Relaxed point defects in KCuHfTe3 (Cmcm)

Each is one defect in a periodic cell, named by the atoms that it adds and removes. Nearby atoms may have rearranged, and its site needn't be the most stable one. Unless it was free, the lattice is the bulk crystal's, which may come from another functional.

One Cu vacancy (Cu9Hf10K10Te30), relaxed in r2SCAN+rVV10:
59
Lattice="0 0 10.8402 -10.2604 -7.7069 0 20.5208 0 0" pbc="T T T"
Hf -6.154 -7.696 0
Hf 6.154 -7.696 0
Hf 10.26 -7.703 0.002
Hf 8.225 -0.026 0.025
Hf 12.296 -0.026 0.025
Te -2.046 -1.96 0.572
Te 2.046 -1.96 0.572
Te 6.128 -1.968 0.572
Te 14.393 -1.968 0.572
Te 10.26 -1.936 0.588
Te -2.01 -6.7 2.71
Te 2.01 -6.7 2.71
Te -6.176 -6.626 2.71
Te 6.176 -6.626 2.71
Te 10.26 -6.616 2.71
K -4.074 -3.878 2.71
K 0 -3.873 2.71
K 4.074 -3.878 2.71
K 8.221 -3.767 2.71
K 12.3 -3.767 2.71
Cu 2.037 -0.517 2.71
Cu 6.152 -0.507 2.71
Cu 14.369 -0.507 2.71
Cu 18.484 -0.517 2.71
Te -2.046 -1.96 4.848
Te 2.046 -1.96 4.848
Te 6.128 -1.968 4.848
Te 14.393 -1.968 4.848
Te 10.26 -1.936 4.832
Hf -6.154 -7.696 5.42
Hf 6.154 -7.696 5.42
Hf 10.26 -7.703 5.418
Hf 8.225 -0.026 5.395
Hf 12.296 -0.026 5.395
Te -4.104 -5.743 5.979
Te 0 -5.749 5.993
Te 4.104 -5.743 5.979
Te 8.215 -5.736 5.993
Te 12.305 -5.736 5.993
Cu -8.219 -7.181 8.13
Cu -4.137 -7.172 8.13
Cu 0 -7.197 8.13
Cu 4.137 -7.172 8.13
Cu 8.219 -7.181 8.13
K -2.052 -3.908 8.13
K 2.052 -3.908 8.13
K 6.155 -3.884 8.13
K 14.366 -3.884 8.13
K 10.26 -3.804 8.13
Te 0 -1.078 8.13
Te 4.091 -1.072 8.13
Te 8.184 -1.058 8.13
Te 12.337 -1.058 8.13
Te 16.429 -1.072 8.13
Te -4.104 -5.743 10.281
Te 0 -5.749 10.267
Te 4.104 -5.743 10.281
Te 8.215 -5.736 10.268
Te 12.305 -5.736 10.268
